Relaxed structures from a DFT study of PH3 adsorbed on bare α-Al2O3(0001)

They can include metastable forms and reference structures, such as a clean host or a free molecule. Learned potentials proposed many of the starting structures, and made any amorphous part.

A slab (Al56H3O84P), relaxed in r2SCAN+rVV10 with the first 35 atoms held:
144
Lattice="12.5758 0 0 -6.2879 10.891 0 0 0 24" pbc="T T F"
Al 0.001 0 5
Al 8.085 1.556 5
Al 3.594 3.112 5
Al -0.897 4.668 5
Al 7.187 6.224 5
Al 2.696 7.78 5
Al -1.796 9.335 5
O 11.002 0.59 5.137
O 1.299 1.069 5.137
O 3.871 1.453 5.137
O 6.511 2.146 5.137
O 9.383 2.625 5.137
O -0.621 3.009 5.137
O 2.019 3.702 5.137
O 4.892 4.181 5.137
O 7.464 4.565 5.137
O -2.472 5.258 5.137
O 0.401 5.737 5.137
O 2.972 6.121 5.137
O 5.612 6.814 5.137
O -4.091 7.293 5.137
O -1.519 7.677 5.137
O 1.121 8.369 5.137
O 3.994 8.848 5.137
O 6.565 9.233 5.137
O -3.37 9.925 5.137
O -0.498 10.404 5.137
O 2.074 10.789 5.137
Al 5.391 1.038 6.002
Al 0.899 2.594 6.002
Al 8.984 4.149 6.002
Al 4.492 5.705 6.002
Al 0.001 7.261 6.002
Al -4.49 8.817 6.002
Al 3.594 10.373 6.002
Al 2.695 0.521 6.284
Al 10.782 2.075 6.284
Al 6.288 3.631 6.284
Al 1.797 5.185 6.284
Al -2.694 6.742 6.284
Al 5.391 8.299 6.284
Al 0.899 9.854 6.283
O 4.277 0.061 7.283
O 6.792 0.561 7.283
O 9.593 0.934 7.283
O -0.216 1.618 7.279
O 2.302 2.116 7.279
O 5.102 2.491 7.282
O 7.869 3.174 7.283
O 10.38 3.674 7.278
O 0.612 4.047 7.279
O 3.383 4.733 7.278
O 5.895 5.229 7.282
O 8.694 5.602 7.282
O -1.113 6.285 7.283
O 1.403 6.785 7.283
O 4.205 7.159 7.283
O 6.972 7.84 7.282
O -3.088 8.339 7.283
O -0.287 8.713 7.283
O 2.48 9.397 7.283
O 4.997 9.896 7.283
O -4.777 10.264 7.278
Al 0.007 0.003 8.175
Al 8.085 1.557 8.179
Al 3.589 3.116 8.175
Al -0.898 4.662 8.175
Al 7.187 6.224 8.178
Al 2.696 7.78 8.179
Al -1.796 9.335 8.179
Al 5.388 1.04 8.579
Al 0.899 2.594 8.606
Al 8.984 4.15 8.579
Al 4.492 5.705 8.579
Al 0.001 7.258 8.579
Al -4.49 8.817 8.579
Al 3.597 10.374 8.579
O 8.378 0.104 9.482
O 11.173 0.475 9.479
O 1.114 0.959 9.458
O 3.884 1.659 9.48
O 6.681 2.03 9.482
O 9.199 2.537 9.485
O -0.624 3.225 9.458
O 2.208 3.597 9.458
O 4.709 4.094 9.484
O 7.478 4.771 9.482
O -2.306 5.142 9.484
O 0.216 5.646 9.48
O 2.988 6.326 9.485
O 5.784 6.699 9.482
O 8.3 7.202 9.482
O -1.504 7.882 9.482
O 1.292 8.253 9.482
O 3.809 8.76 9.482
O 6.582 9.435 9.484
O -3.201 9.81 9.485
O -0.684 10.315 9.482
Al 2.683 0.533 10.478
Al 10.799 2.08 10.477
Al 6.283 3.63 10.479
Al 1.793 5.168 10.478
Al -2.691 6.738 10.479
Al 5.393 8.303 10.479
Al 0.899 9.854 10.478
Al 0.008 0.018 10.755
Al 8.09 1.558 10.761
Al 3.575 3.11 10.756
Al -0.885 4.653 10.756
Al 7.187 6.224 10.761
Al 2.694 7.775 10.761
Al -1.799 9.339 10.761
O 6.967 0.449 11.622
O 9.611 1.145 11.625
O -0.382 1.542 11.604
O 2.452 2.01 11.606
O 5.104 2.7 11.622
O 7.682 3.08 11.624
O -2.011 3.558 11.636
O 0.629 4.23 11.605
O 3.19 4.632 11.634
O 6.069 5.115 11.625
O 8.707 5.81 11.624
O -1.295 6.182 11.622
O 1.576 6.664 11.625
O 4.217 7.367 11.624
O 6.786 7.747 11.625
O -2.913 8.225 11.624
O -0.277 8.921 11.622
O 2.295 9.302 11.622
O 5.177 9.79 11.622
O -4.769 10.482 11.635
O -2.202 10.863 11.625
Al 5.389 1.04 11.717
Al 8.986 4.149 11.711
Al 4.491 5.704 11.715
Al 0 7.259 11.715
Al -4.49 8.819 11.713
Al 3.596 10.373 11.713
Al 0.9 2.594 12.02
P 0.821 2.587 14.487
H -0.362 3.06 15.084
H 0.942 1.354 15.153
H 1.765 3.337 15.211
